Relaxed structures from a DFT study of Ag at the (10-12)[1-210] symmetric tilt grain boundary in hcp Ru

They can include metastable forms and reference structures, such as a clean host or a free molecule. Learned potentials proposed many of the starting structures, and made any amorphous part.

A periodic cell (AgRu127), relaxed in r2SCAN with the first 24 atoms held:
128
Lattice="5.4082 6.3328 0 -5.4082 6.3328 0 0 0 25.3881" pbc="T T T"
Ru 0 1.257 0
Ru -2.704 3.847 0
Ru 0 3.847 0
Ru 2.704 3.847 0
Ru -2.704 7.59 0
Ru 0 7.59 0
Ru 2.704 7.59 0
Ru 0 10.18 0
Ru -4.056 5.699 1.309
Ru -1.352 5.699 1.309
Ru 1.352 5.699 1.309
Ru 4.056 5.699 1.309
Ru -1.352 2.967 1.952
Ru 1.352 2.968 1.952
Ru -1.352 9.3 1.952
Ru 1.352 9.3 1.952
Ru -1.352 2.967 23.436
Ru 1.352 2.968 23.436
Ru -1.352 9.3 23.436
Ru 1.352 9.3 23.436
Ru -4.056 5.699 24.079
Ru -1.352 5.699 24.079
Ru 1.352 5.699 24.079
Ru 4.056 5.699 24.079
Ru 0.001 0.971 2.916
Ru -2.704 7.301 2.921
Ru 0 7.303 2.916
Ru 2.704 7.305 2.914
Ru -2.704 4.724 3.441
Ru 0.001 4.723 3.441
Ru 2.705 4.723 3.44
Ru 0.001 11.056 3.441
Ru -1.353 2.736 4.523
Ru 1.351 2.732 4.529
Ru -1.351 9.065 4.529
Ru 1.353 9.069 4.524
Ru -4.056 6.478 5.018
Ru -1.351 6.478 5.018
Ru 1.352 6.475 5.016
Ru 4.057 6.475 5.016
Ru -2.703 4.457 6.073
Ru -0.001 4.463 6.067
Ru 2.705 4.46 6.067
Ru 0.003 10.795 6.067
Ru 0 1.859 6.617
Ru -2.703 8.193 6.614
Ru 0.001 8.191 6.617
Ru 2.705 8.195 6.612
Ru -4.056 6.181 7.664
Ru -1.351 6.18 7.663
Ru 1.352 6.186 7.651
Ru 4.058 6.186 7.65
Ru 1.355 3.594 8.148
Ru -1.351 9.927 8.148
Ru -1.35 3.593 8.156
Ru 1.354 9.927 8.156
Ru 0.012 1.601 9.245
Ru -2.703 7.928 9.241
Ru -0.009 7.934 9.244
Ru 2.706 7.924 9.236
Ru 2.706 5.364 9.728
Ru -2.703 5.345 9.773
Ru 0.008 5.351 9.773
Ru -0.007 11.684 9.773
Ru 1.353 3.338 10.722
Ru -1.347 3.362 10.741
Ru -1.351 9.671 10.722
Ru 1.348 9.695 10.74
Ru 1.333 7.031 11.323
Ru 4.079 7.032 11.323
Ru -4.063 6.95 11.381
Ru -1.341 6.951 11.381
Ru 0.013 2.488 12.694
Ag 2.706 5.047 12.694
Ru -2.701 5.076 12.693
Ru -0.032 5.061 12.69
Ru -2.702 8.766 12.694
Ru -0.006 8.82 12.694
Ru 2.705 8.816 12.694
Ru 0.038 11.393 12.69
Ru -4.064 6.949 14.006
Ru -1.341 6.949 14.007
Ru 1.332 7.029 14.064
Ru 4.079 7.03 14.065
Ru -1.346 3.364 14.647
Ru 1.349 9.697 14.648
Ru 1.354 3.339 14.666
Ru -1.35 9.671 14.666
Ru -2.702 5.346 15.617
Ru 0.009 5.351 15.618
Ru -0.006 11.684 15.618
Ru 2.706 5.364 15.662
Ru 0.011 1.601 16.142
Ru -2.702 7.929 16.145
Ru -0.009 7.935 16.141
Ru 2.705 7.925 16.15
Ru -1.351 3.594 17.232
Ru 1.354 3.594 17.24
Ru -1.352 9.927 17.241
Ru 1.353 9.926 17.232
Ru -4.056 6.183 17.725
Ru -1.351 6.183 17.725
Ru 1.352 6.188 17.737
Ru 4.059 6.188 17.738
Ru 0.001 1.859 18.772
Ru -2.702 8.193 18.775
Ru 0.002 8.192 18.772
Ru 2.705 8.196 18.777
Ru -2.703 4.458 19.313
Ru -0.002 4.463 19.319
Ru 2.705 4.461 19.32
Ru 0.003 10.796 19.32
Ru -4.056 6.477 20.37
Ru -1.351 6.477 20.37
Ru 1.352 6.474 20.372
Ru 4.057 6.474 20.372
Ru -1.352 2.736 20.865
Ru 1.352 2.733 20.859
Ru -1.35 9.065 20.859
Ru 1.354 9.069 20.864
Ru -2.703 4.724 21.948
Ru 0.001 4.724 21.948
Ru 2.705 4.723 21.949
Ru 0.001 11.056 21.948
Ru 0 0.971 22.47
Ru -2.704 7.302 22.466
Ru 0 7.304 22.47
Ru 2.704 7.305 22.472

A periodic cell (AgRu127), relaxed in r2SCAN with the first 24 atoms held:
128
Lattice="5.4082 6.3328 0 -5.4082 6.3328 0 0 0 25.3881" pbc="T T T"
Ru 0 1.257 0
Ru -2.704 3.847 0
Ru 0 3.847 0
Ru 2.704 3.847 0
Ru -2.704 7.59 0
Ru 0 7.59 0
Ru 2.704 7.59 0
Ru 0 10.18 0
Ru -4.056 5.699 1.309
Ru -1.352 5.699 1.309
Ru 1.352 5.699 1.309
Ru 4.056 5.699 1.309
Ru -1.352 2.967 1.952
Ru 1.352 2.968 1.952
Ru -1.352 9.3 1.952
Ru 1.352 9.3 1.952
Ru -1.352 2.967 23.436
Ru 1.352 2.968 23.436
Ru -1.352 9.3 23.436
Ru 1.352 9.3 23.436
Ru -4.056 5.699 24.079
Ru -1.352 5.699 24.079
Ru 1.352 5.699 24.079
Ru 4.056 5.699 24.079
Ru -0.001 0.976 2.913
Ru -2.704 7.303 2.92
Ru 0.001 7.308 2.912
Ru 2.705 7.302 2.925
Ru -2.704 4.724 3.442
Ru 2.705 4.727 3.445
Ru 0.001 4.724 3.453
Ru 0 11.057 3.452
Ru -1.351 2.737 4.528
Ru 1.352 2.739 4.522
Ru -1.353 9.072 4.522
Ru 1.351 9.069 4.528
Ru -4.057 6.485 5.014
Ru -1.35 6.485 5.014
Ru 1.352 6.486 5.02
Ru 4.058 6.486 5.021
Ru -2.703 4.47 6.074
Ru -0.014 4.482 6.08
Ru 2.705 4.465 6.075
Ru 0.015 10.815 6.079
Ru 0.008 1.873 6.627
Ru -2.702 8.232 6.575
Ru -0.006 8.205 6.627
Ru 2.706 8.204 6.619
Ru -4.063 6.165 7.65
Ru -1.343 6.165 7.65
Ru 1.351 6.203 7.666
Ru 4.06 6.203 7.667
Ru 1.343 3.641 8.138
Ru -1.339 9.974 8.138
Ru -1.355 3.595 8.165
Ru 1.358 9.927 8.164
Ru -0.031 1.614 9.259
Ag -2.703 7.926 9.289
Ru 0.035 7.947 9.258
Ru 2.706 7.942 9.265
Ru -2.703 5.311 9.832
Ru -0.009 5.382 9.763
Ru 2.705 5.367 9.762
Ru 0.013 11.715 9.762
Ru -1.337 3.356 10.751
Ru 1.328 3.425 10.767
Ru 1.339 9.689 10.751
Ru -1.326 9.76 10.768
Ru 1.353 6.94 11.4
Ru 4.06 6.939 11.399
Ru -4.079 6.894 11.457
Ru -1.324 6.894 11.457
Ru 0.007 2.455 12.698
Ru -2.701 5.049 12.724
Ru 0.015 5.039 12.712
Ru 2.708 5.041 12.743
Ru -2.701 8.791 12.667
Ru -0.001 8.789 12.698
Ru 2.707 8.793 12.695
Ru -0.009 11.372 12.714
Ru -4.053 6.947 14.039
Ru -1.351 6.948 14.039
Ru 1.354 6.951 14.023
Ru 4.058 6.951 14.023
Ru 1.361 3.327 14.648
Ru -1.357 9.659 14.648
Ru -1.35 3.33 14.652
Ru 1.354 9.663 14.653
Ru -2.702 5.328 15.628
Ru 0.004 5.327 15.62
Ru 2.706 5.33 15.617
Ru 0 11.659 15.62
Ru 0 1.58 16.147
Ru -2.702 7.909 16.145
Ru 0.003 7.913 16.147
Ru 2.706 7.916 16.148
Ru -1.35 3.577 17.234
Ru 1.353 3.578 17.232
Ru -1.351 9.911 17.233
Ru 1.352 9.909 17.234
Ru -4.056 6.169 17.727
Ru -1.35 6.169 17.728
Ru 1.354 6.17 17.727
Ru 4.057 6.17 17.727
Ru 0.002 1.849 18.776
Ru -2.703 8.181 18.776
Ru 0.001 8.182 18.776
Ru 2.705 8.182 18.776
Ru 0.001 4.449 19.316
Ru -2.703 4.451 19.317
Ru 2.705 4.451 19.315
Ru 0.001 10.783 19.316
Ru -4.055 6.465 20.367
Ru -1.351 6.464 20.367
Ru 1.353 6.464 20.366
Ru 4.057 6.464 20.366
Ru -1.351 2.725 20.86
Ru 1.353 2.725 20.86
Ru -1.351 9.058 20.86
Ru 1.353 9.058 20.86
Ru -2.703 4.718 21.948
Ru 0.001 4.718 21.948
Ru 2.705 4.718 21.947
Ru 0.001 11.051 21.948
Ru 0 0.968 22.468
Ru -2.704 7.301 22.47
Ru 0.001 7.301 22.468
Ru 2.705 7.301 22.469

A periodic cell (AgRu127), relaxed in r2SCAN with the first 24 atoms held:
128
Lattice="5.4082 6.3328 0 -5.4082 6.3328 0 0 0 25.3881" pbc="T T T"
Ru 0 1.257 0
Ru -2.704 3.847 0
Ru 0 3.847 0
Ru 2.704 3.847 0
Ru -2.704 7.59 0
Ru 0 7.59 0
Ru 2.704 7.59 0
Ru 0 10.18 0
Ru -4.056 5.699 1.309
Ru -1.352 5.699 1.309
Ru 1.352 5.699 1.309
Ru 4.056 5.699 1.309
Ru -1.352 2.967 1.952
Ru 1.352 2.968 1.952
Ru -1.352 9.3 1.952
Ru 1.352 9.3 1.952
Ru -1.352 2.967 23.436
Ru 1.352 2.968 23.436
Ru -1.352 9.3 23.436
Ru 1.352 9.3 23.436
Ru -4.056 5.699 24.079
Ru -1.352 5.699 24.079
Ru 1.352 5.699 24.079
Ru 4.056 5.699 24.079
Ru 0 0.977 2.913
Ru -2.705 7.308 2.914
Ru 0.001 7.307 2.914
Ru 2.705 7.309 2.913
Ru -2.703 4.729 3.439
Ru 0 4.729 3.439
Ru 2.706 4.73 3.438
Ru 0 11.063 3.439
Ru -1.352 2.739 4.527
Ru 1.352 2.74 4.528
Ru -1.352 9.071 4.529
Ru 1.352 9.073 4.528
Ru -4.058 6.485 5.015
Ru -1.351 6.484 5.02
Ru 1.355 6.485 5.015
Ru 4.057 6.479 5.022
Ru -2.702 4.474 6.066
Ru 0 4.473 6.066
Ru 2.704 4.468 6.068
Ru 0.002 10.8 6.068
Ru 0.001 1.872 6.614
Ru -2.702 8.199 6.609
Ru 0 8.2 6.609
Ru 2.706 8.205 6.614
Ru -4.061 6.195 7.65
Ru -1.351 6.195 7.656
Ru 1.36 6.195 7.65
Ru 4.058 6.194 7.664
Ru -1.35 3.599 8.162
Ru 1.346 3.614 8.169
Ru -1.35 9.937 8.162
Ru 1.362 9.947 8.168
Ru -2.712 7.971 9.22
Ru 0.011 7.97 9.22
Ru -0.002 1.612 9.254
Ru 2.709 7.946 9.254
Ru -2.737 5.341 9.714
Ru 0.037 5.341 9.714
Ru 2.697 5.364 9.755
Ru 0.011 11.697 9.754
Ru -1.35 3.399 10.749
Ru 1.35 3.357 10.749
Ru -1.35 9.736 10.736
Ru 1.356 9.689 10.749
Ru -4.095 6.938 11.388
Ag -1.35 6.898 11.375
Ru 1.396 6.938 11.388
Ru 4.059 6.936 11.402
Ru 0.002 2.447 12.693
Ru 2.709 5.065 12.71
Ru -2.711 8.805 12.697
Ru 0.013 8.804 12.697
Ru 2.709 8.78 12.693
Ru 0.002 11.398 12.713
Ru -2.723 4.983 12.826
Ru 0.026 4.983 12.824
Ru -4.049 6.951 14.013
Ru 1.351 6.95 14.013
Ru 4.058 6.953 14.025
Ru -1.35 7.019 14.097
Ru -1.35 3.336 14.648
Ru 1.348 3.353 14.639
Ru 1.36 9.686 14.639
Ru -1.35 9.661 14.653
Ru -2.702 5.336 15.623
Ru 0.002 5.336 15.622
Ru 2.706 5.339 15.622
Ru 0.003 11.671 15.621
Ru 0.008 1.584 16.149
Ru 2.7 7.917 16.148
Ru -2.701 7.921 16.165
Ru 0 7.921 16.165
Ru -1.351 3.578 17.228
Ru 1.353 3.582 17.221
Ru -1.351 9.919 17.235
Ru 1.354 9.914 17.221
Ru -4.057 6.177 17.728
Ru -1.351 6.173 17.729
Ru 1.356 6.177 17.728
Ru 4.058 6.173 17.72
Ru 0.002 1.857 18.778
Ru -2.705 8.188 18.782
Ru 0.003 8.188 18.782
Ru 2.706 8.189 18.777
Ru -2.703 4.456 19.315
Ru 0.001 4.456 19.315
Ru 2.705 4.455 19.318
Ru 0 10.789 19.319
Ru -4.054 6.467 20.367
Ru -1.351 6.468 20.369
Ru 1.352 6.467 20.367
Ru 4.057 6.472 20.369
Ru -1.351 2.727 20.857
Ru 1.353 2.728 20.86
Ru -1.351 9.062 20.862
Ru 1.353 9.061 20.86
Ru -2.704 4.721 21.947
Ru 0.001 4.721 21.947
Ru 2.705 4.72 21.947
Ru 0.001 11.053 21.947
Ru 0 0.971 22.47
Ru -2.704 7.303 22.47
Ru 0 7.303 22.469
Ru 2.705 7.303 22.47

A periodic cell (AgRu127), relaxed in r2SCAN with the first 24 atoms held:
128
Lattice="5.4082 6.3328 0 -5.4082 6.3328 0 0 0 25.3881" pbc="T T T"
Ru 0 1.257 0
Ru -2.704 3.847 0
Ru 0 3.847 0
Ru 2.704 3.847 0
Ru -2.704 7.59 0
Ru 0 7.59 0
Ru 2.704 7.59 0
Ru 0 10.18 0
Ru -4.056 5.699 1.309
Ru -1.352 5.699 1.309
Ru 1.352 5.699 1.309
Ru 4.056 5.699 1.309
Ru -1.352 2.967 1.952
Ru 1.352 2.968 1.952
Ru -1.352 9.3 1.952
Ru 1.352 9.3 1.952
Ru -1.352 2.967 23.436
Ru 1.352 2.968 23.436
Ru -1.352 9.3 23.436
Ru 1.352 9.3 23.436
Ru -4.056 5.699 24.079
Ru -1.352 5.699 24.079
Ru 1.352 5.699 24.079
Ru 4.056 5.699 24.079
Ru 0.001 0.97 2.917
Ru -2.704 7.307 2.913
Ru 0 7.303 2.917
Ru 2.704 7.3 2.923
Ru -0.002 4.723 3.44
Ru 2.705 4.723 3.448
Ru 0.003 11.056 3.441
Ru -2.704 4.716 3.452
Ru -1.35 2.73 4.528
Ru 1.353 2.734 4.526
Ru -1.353 9.067 4.526
Ru 1.35 9.062 4.528
Ru -4.056 6.476 5.019
Ru -1.352 6.477 5.019
Ru 1.35 6.469 5.011
Ru 4.059 6.47 5.011
Ru -2.703 4.46 6.074
Ru -0.003 4.459 6.071
Ru 2.705 4.462 6.079
Ru 0.004 10.792 6.071
Ru 0.011 1.875 6.62
Ru -2.703 8.197 6.617
Ru -0.009 8.207 6.62
Ru 2.705 8.186 6.617
Ru 1.335 6.211 7.618
Ru 4.077 6.211 7.618
Ru -4.05 6.183 7.667
Ru -1.354 6.182 7.667
Ru 1.331 3.568 8.146
Ru -1.327 9.901 8.146
Ru -1.343 3.601 8.164
Ru 1.348 9.932 8.163
Ru 2.706 7.968 9.215
Ru -0.005 1.577 9.256
Ru -2.702 7.938 9.251
Ru 0.008 7.91 9.256
Ru -2.702 5.346 9.777
Ru -0.037 5.338 9.78
Ag 2.705 5.335 9.792
Ru 0.04 11.67 9.782
Ru -1.356 3.343 10.754
Ru 1.325 3.308 10.77
Ru -1.322 9.641 10.77
Ru 1.359 9.675 10.753
Ru -4.056 6.962 11.39
Ru -1.347 6.964 11.39
Ru 1.328 6.991 11.412
Ru 4.085 6.991 11.412
Ru -0.01 2.469 12.713
Ru -2.701 5.07 12.693
Ru 0.01 5.062 12.689
Ru -2.701 8.809 12.712
Ru 0.016 8.802 12.712
Ru 2.707 8.807 12.71
Ru -0.004 11.396 12.69
Ru 2.708 5.058 12.818
Ru -4.053 6.949 14.015
Ru -1.351 6.95 14.015
Ru 1.346 6.957 14.026
Ru 4.065 6.957 14.026
Ru -1.351 3.357 14.664
Ru 1.354 3.353 14.663
Ru -1.351 9.685 14.663
Ru 1.355 9.69 14.664
Ru 2.706 5.345 15.616
Ru -2.702 5.353 15.627
Ru 0.001 5.351 15.631
Ru 0.003 11.684 15.63
Ru 0 1.597 16.15
Ru -2.703 7.93 16.148
Ru 0.003 7.929 16.15
Ru 2.705 7.935 16.15
Ru -1.35 3.591 17.238
Ru 1.353 3.589 17.235
Ru -1.351 9.921 17.236
Ru 1.352 9.924 17.238
Ru -4.055 6.183 17.729
Ru -1.351 6.183 17.729
Ru 1.354 6.181 17.729
Ru 4.057 6.181 17.729
Ru 0.002 1.862 18.781
Ru -2.703 8.194 18.779
Ru 0.001 8.195 18.781
Ru 2.705 8.192 18.778
Ru -2.704 4.462 19.32
Ru 0.001 4.46 19.318
Ru 2.705 4.464 19.319
Ru 0 10.793 19.318
Ru -4.056 6.473 20.369
Ru -1.352 6.473 20.369
Ru 1.353 6.473 20.37
Ru 4.057 6.473 20.37
Ru -1.351 2.732 20.861
Ru 1.353 2.732 20.862
Ru -1.351 9.065 20.862
Ru 1.353 9.065 20.861
Ru -2.704 4.723 21.948
Ru 0.001 4.724 21.95
Ru 2.705 4.724 21.948
Ru 0.001 11.057 21.949
Ru 0.001 0.972 22.47
Ru -2.704 7.305 22.471
Ru 0 7.304 22.471
Ru 2.704 7.304 22.471

A periodic cell (AgRu127), relaxed in r2SCAN with the first 24 atoms held:
128
Lattice="5.4082 6.3328 0 -5.4082 6.3328 0 0 0 25.3881" pbc="T T T"
Ru 0 1.257 0
Ru -2.704 3.847 0
Ru 0 3.847 0
Ru 2.704 3.847 0
Ru -2.704 7.59 0
Ru 0 7.59 0
Ru 2.704 7.59 0
Ru 0 10.18 0
Ru -4.056 5.699 1.309
Ru -1.352 5.699 1.309
Ru 1.352 5.699 1.309
Ru 4.056 5.699 1.309
Ru -1.352 2.967 1.952
Ru 1.352 2.968 1.952
Ru -1.352 9.3 1.952
Ru 1.352 9.3 1.952
Ru -1.352 2.967 23.436
Ru 1.352 2.968 23.436
Ru -1.352 9.3 23.436
Ru 1.352 9.3 23.436
Ru -4.056 5.699 24.079
Ru -1.352 5.699 24.079
Ru 1.352 5.699 24.079
Ru 4.056 5.699 24.079
Ru -0.001 0.978 2.912
Ru -2.704 7.308 2.918
Ru 0 7.308 2.918
Ru 2.705 7.31 2.911
Ru -2.703 4.732 3.438
Ru 0 4.733 3.438
Ru 2.704 4.73 3.438
Ru 0.002 11.063 3.438
Ru -1.352 2.737 4.53
Ru 1.349 2.741 4.527
Ru -1.352 9.07 4.527
Ru 1.353 9.074 4.527
Ru -4.056 6.48 5.025
Ru -1.352 6.48 5.019
Ru 1.353 6.48 5.025
Ru 4.057 6.484 5.019
Ru -2.706 4.471 6.069
Ru 0.003 4.47 6.069
Ru 2.702 4.471 6.057
Ru 0.003 10.803 6.057
Ru 0.001 1.876 6.613
Ru -2.701 8.209 6.612
Ru -0.001 8.208 6.612
Ru 2.706 8.209 6.612
Ru -4.033 6.211 7.666
Ru -1.351 6.192 7.668
Ru 1.331 6.21 7.665
Ru 4.058 6.191 7.654
Ru -1.35 9.96 8.107
Ru -1.35 3.601 8.16
Ru 1.361 3.605 8.167
Ru 1.347 9.937 8.167
Ru -2.719 7.913 9.232
Ru 0.018 7.914 9.232
Ru 0.005 1.624 9.253
Ru 2.703 7.957 9.253
Ru 2.674 5.416 9.701
Ru 0.033 11.75 9.701
Ru -2.696 5.355 9.772
Ru -0.005 5.355 9.772
Ru -1.351 3.357 10.744
Ru 1.327 3.373 10.751
Ru 1.379 9.705 10.752
Ag -1.35 9.774 10.765
Ru -4.06 6.923 11.401
Ru -1.35 6.912 11.431
Ru 1.362 6.924 11.401
Ru 4.059 6.907 11.4
Ru 0 2.457 12.694
Ru -2.701 5.043 12.713
Ru 0.004 5.043 12.713
Ru -2.742 8.78 12.712
Ru 0.044 8.78 12.713
Ru 2.71 8.79 12.695
Ru 2.693 5.066 12.801
Ru 0.018 11.398 12.802
Ru -4.05 6.958 14.014
Ru -1.35 6.954 14.024
Ru 1.351 6.958 14.014
Ru 4.059 6.965 14.027
Ru -1.35 9.655 14.647
Ru -1.35 3.336 14.651
Ru 1.347 3.333 14.662
Ru 1.361 9.666 14.663
Ru -2.701 5.334 15.625
Ru 0.002 5.334 15.624
Ru 2.708 5.326 15.622
Ru 0 11.659 15.622
Ru 0 1.583 16.156
Ru -2.703 7.918 16.152
Ru 0.002 7.918 16.152
Ru 2.707 7.916 16.156
Ru -1.351 3.581 17.233
Ru 1.353 3.582 17.235
Ru -1.351 9.915 17.228
Ru 1.354 9.914 17.236
Ru -4.055 6.173 17.728
Ru -1.35 6.172 17.725
Ru 1.354 6.173 17.728
Ru 4.058 6.172 17.726
Ru 0.001 1.853 18.781
Ru -2.702 8.185 18.78
Ru 0.001 8.186 18.78
Ru 2.706 8.185 18.781
Ru -2.703 4.453 19.318
Ru 0.001 4.453 19.318
Ru 2.705 4.452 19.317
Ru 0 10.785 19.317
Ru -4.055 6.466 20.367
Ru -1.351 6.466 20.367
Ru 1.353 6.466 20.367
Ru 4.057 6.466 20.368
Ru -1.351 2.726 20.862
Ru 1.354 2.727 20.861
Ru -1.351 9.06 20.861
Ru 1.352 9.06 20.861
Ru -2.703 4.719 21.948
Ru 0.001 4.719 21.948
Ru 2.705 4.721 21.948
Ru 0.001 11.053 21.948
Ru 0.001 0.97 22.469
Ru -2.704 7.303 22.471
Ru 0 7.302 22.47
Ru 2.704 7.302 22.469

A periodic cell (AgRu127), relaxed in r2SCAN with the first 24 atoms held:
128
Lattice="5.4082 6.3328 0 -5.4082 6.3328 0 0 0 25.3881" pbc="T T T"
Ru 0 1.257 0
Ru -2.704 3.847 0
Ru 0 3.847 0
Ru 2.704 3.847 0
Ru -2.704 7.59 0
Ru 0 7.59 0
Ru 2.704 7.59 0
Ru 0 10.18 0
Ru -4.056 5.699 1.309
Ru -1.352 5.699 1.309
Ru 1.352 5.699 1.309
Ru 4.056 5.699 1.309
Ru -1.352 2.967 1.952
Ru 1.352 2.968 1.952
Ru -1.352 9.3 1.952
Ru 1.352 9.3 1.952
Ru -1.352 2.967 23.436
Ru 1.352 2.968 23.436
Ru -1.352 9.3 23.436
Ru 1.352 9.3 23.436
Ru -4.056 5.699 24.079
Ru -1.352 5.699 24.079
Ru 1.352 5.699 24.079
Ru 4.056 5.699 24.079
Ru 0.001 0.971 2.918
Ru -2.704 7.303 2.919
Ru 0 7.303 2.918
Ru 2.705 7.304 2.918
Ru -2.704 4.722 3.445
Ru 0.001 4.723 3.444
Ru 2.705 4.724 3.444
Ru 0 11.056 3.444
Ru -1.352 2.734 4.527
Ru 1.353 2.732 4.529
Ru -1.353 9.065 4.529
Ru 1.351 9.066 4.527
Ru -4.056 6.475 5.021
Ru -1.351 6.475 5.021
Ru 1.354 6.479 5.018
Ru 4.056 6.479 5.019
Ru -2.703 4.464 6.071
Ru 0.001 4.462 6.074
Ru 2.705 4.457 6.077
Ru 0.001 10.794 6.074
Ru -0.001 1.862 6.615
Ru -2.703 8.194 6.623
Ru 0.003 8.195 6.615
Ru 2.705 8.191 6.619
Ru -4.057 6.184 7.661
Ru -1.349 6.184 7.661
Ru 1.354 6.18 7.667
Ru 4.057 6.18 7.667
Ru -1.35 3.593 8.157
Ru 1.352 3.591 8.152
Ru -1.348 9.924 8.151
Ru 1.353 9.926 8.157
Ru 0.005 1.597 9.247
Ru -0.002 7.929 9.247
Ru 2.706 7.933 9.242
Ru -2.702 7.941 9.27
Ru 2.706 5.344 9.782
Ru -2.702 5.36 9.769
Ru -0.004 5.358 9.772
Ru 0.007 11.691 9.772
Ru -1.359 3.362 10.738
Ru 1.329 3.372 10.704
Ru -1.326 9.704 10.704
Ru 1.362 9.695 10.738
Ru -4.085 6.926 11.359
Ru -1.318 6.927 11.359
Ru 1.354 6.97 11.379
Ru 4.059 6.97 11.379
Ru -0.036 2.478 12.695
Ru -2.701 5.059 12.69
Ru 0.027 5.053 12.693
Ru 2.708 5.138 12.692
Ag -2.702 8.774 12.695
Ru 0.043 8.812 12.695
Ru 2.707 8.811 12.694
Ru -0.021 11.386 12.693
Ru -4.085 6.924 14.028
Ru -1.319 6.925 14.029
Ru 1.354 6.968 14.008
Ru 4.059 6.969 14.008
Ru -1.359 3.364 14.65
Ru 1.363 9.697 14.65
Ru 1.33 3.374 14.684
Ru -1.325 9.707 14.684
Ru 2.706 5.345 15.608
Ru -2.702 5.361 15.622
Ru -0.004 5.359 15.618
Ru 0.008 11.692 15.619
Ru 0.005 1.598 16.14
Ru -2.703 7.942 16.117
Ru -0.001 7.931 16.139
Ru 2.706 7.933 16.144
Ru -1.351 3.593 17.231
Ru 1.351 3.591 17.236
Ru -1.349 9.923 17.237
Ru 1.352 9.926 17.231
Ru -4.056 6.187 17.727
Ru -1.349 6.187 17.727
Ru 1.354 6.182 17.721
Ru 4.057 6.182 17.721
Ru -0.001 1.862 18.774
Ru -2.703 8.195 18.766
Ru 0.004 8.195 18.774
Ru 2.706 8.191 18.77
Ru -2.703 4.465 19.316
Ru 0.001 4.462 19.313
Ru 2.705 4.459 19.311
Ru 0.001 10.795 19.313
Ru -4.056 6.474 20.367
Ru -1.351 6.474 20.367
Ru 1.354 6.478 20.369
Ru 4.056 6.477 20.369
Ru -1.351 2.734 20.861
Ru 1.354 2.732 20.858
Ru -1.352 9.065 20.859
Ru 1.353 9.067 20.861
Ru -2.704 4.721 21.944
Ru 0.001 4.723 21.946
Ru 2.705 4.723 21.945
Ru 0 11.056 21.946
Ru 0.001 0.971 22.468
Ru -2.704 7.303 22.468
Ru 0 7.303 22.468
Ru 2.705 7.304 22.468

A periodic cell (Ru128), relaxed in r2SCAN with the first 24 atoms held:
128
Lattice="5.4082 6.3328 0 -5.4082 6.3328 0 0 0 25.3881" pbc="T T T"
Ru 0 1.257 0
Ru -2.704 3.847 0
Ru 0 3.847 0
Ru 2.704 3.847 0
Ru -2.704 7.59 0
Ru 0 7.59 0
Ru 2.704 7.59 0
Ru 0 10.18 0
Ru -4.056 5.699 1.309
Ru -1.352 5.699 1.309
Ru 1.352 5.699 1.309
Ru 4.056 5.699 1.309
Ru -1.352 2.967 1.952
Ru 1.352 2.968 1.952
Ru -1.352 9.3 1.952
Ru 1.352 9.3 1.952
Ru -1.352 2.967 23.436
Ru 1.352 2.968 23.436
Ru -1.352 9.3 23.436
Ru 1.352 9.3 23.436
Ru -4.056 5.699 24.079
Ru -1.352 5.699 24.079
Ru 1.352 5.699 24.079
Ru 4.056 5.699 24.079
Ru 0 0.972 2.92
Ru -2.704 7.304 2.92
Ru 0 7.304 2.92
Ru 2.704 7.304 2.92
Ru -2.704 4.724 3.444
Ru 0.001 4.724 3.444
Ru 2.705 4.724 3.444
Ru 0 11.057 3.444
Ru -1.352 2.732 4.531
Ru 1.352 2.732 4.531
Ru -1.352 9.065 4.531
Ru 1.352 9.065 4.531
Ru -4.056 6.475 5.025
Ru -1.351 6.475 5.025
Ru 1.353 6.475 5.025
Ru 4.057 6.475 5.025
Ru -2.703 4.462 6.076
Ru 0.001 4.462 6.075
Ru 2.705 4.462 6.076
Ru 0.001 10.794 6.075
Ru 0.001 1.863 6.619
Ru -2.703 8.196 6.619
Ru 0.001 8.195 6.619
Ru 2.705 8.196 6.619
Ru -4.055 6.182 7.669
Ru -1.351 6.182 7.669
Ru 1.353 6.182 7.669
Ru 4.058 6.182 7.669
Ru -1.35 3.592 8.164
Ru 1.354 3.592 8.164
Ru -1.35 9.925 8.164
Ru 1.354 9.925 8.164
Ru -2.702 7.933 9.25
Ru 0.002 1.6 9.25
Ru 0.002 7.933 9.25
Ru 2.706 7.933 9.25
Ru -2.702 5.353 9.774
Ru 0.002 5.353 9.774
Ru 2.706 5.353 9.775
Ru 0.002 11.685 9.774
Ru -1.351 3.357 10.743
Ru 1.353 3.357 10.743
Ru -1.351 9.69 10.743
Ru 1.353 9.69 10.743
Ru -4.053 6.959 11.384
Ru -1.349 6.959 11.384
Ru 1.355 6.96 11.384
Ru 4.059 6.96 11.384
Ru 0.003 2.477 12.695
Ru -2.7 5.065 12.691
Ru 0.004 5.065 12.691
Ru 2.708 5.066 12.692
Ru -2.701 8.81 12.695
Ru 0.004 8.81 12.695
Ru 2.707 8.81 12.695
Ru 0.004 11.398 12.691
Ru -4.054 6.957 14.003
Ru -1.349 6.957 14.003
Ru 1.354 6.957 14.003
Ru 4.059 6.957 14.003
Ru -1.35 3.359 14.645
Ru 1.354 3.359 14.645
Ru -1.35 9.691 14.645
Ru 1.354 9.691 14.645
Ru -2.702 5.354 15.616
Ru 0.002 5.354 15.616
Ru 2.706 5.354 15.616
Ru 0.002 11.687 15.616
Ru 0.002 1.601 16.136
Ru -2.702 7.934 16.136
Ru 0.002 7.934 16.136
Ru 2.706 7.934 16.136
Ru -1.351 3.592 17.225
Ru 1.353 3.592 17.225
Ru -1.351 9.925 17.225
Ru 1.353 9.925 17.225
Ru -4.055 6.184 17.719
Ru -1.35 6.184 17.719
Ru 1.354 6.184 17.719
Ru 4.058 6.184 17.719
Ru 0.002 1.863 18.77
Ru -2.703 8.196 18.77
Ru 0.002 8.196 18.77
Ru 2.706 8.195 18.77
Ru -2.703 4.462 19.311
Ru 0.001 4.462 19.311
Ru 2.705 4.462 19.311
Ru 0.001 10.795 19.311
Ru -4.055 6.474 20.363
Ru -1.351 6.474 20.363
Ru 1.353 6.474 20.363
Ru 4.057 6.474 20.363
Ru -1.351 2.733 20.857
Ru 1.353 2.733 20.857
Ru -1.351 9.066 20.857
Ru 1.353 9.066 20.857
Ru -2.703 4.724 21.945
Ru 0.001 4.724 21.945
Ru 2.705 4.724 21.945
Ru 0.001 11.057 21.945
Ru 0.001 0.972 22.466
Ru -2.704 7.304 22.466
Ru 0 7.304 22.466
Ru 2.704 7.304 22.466
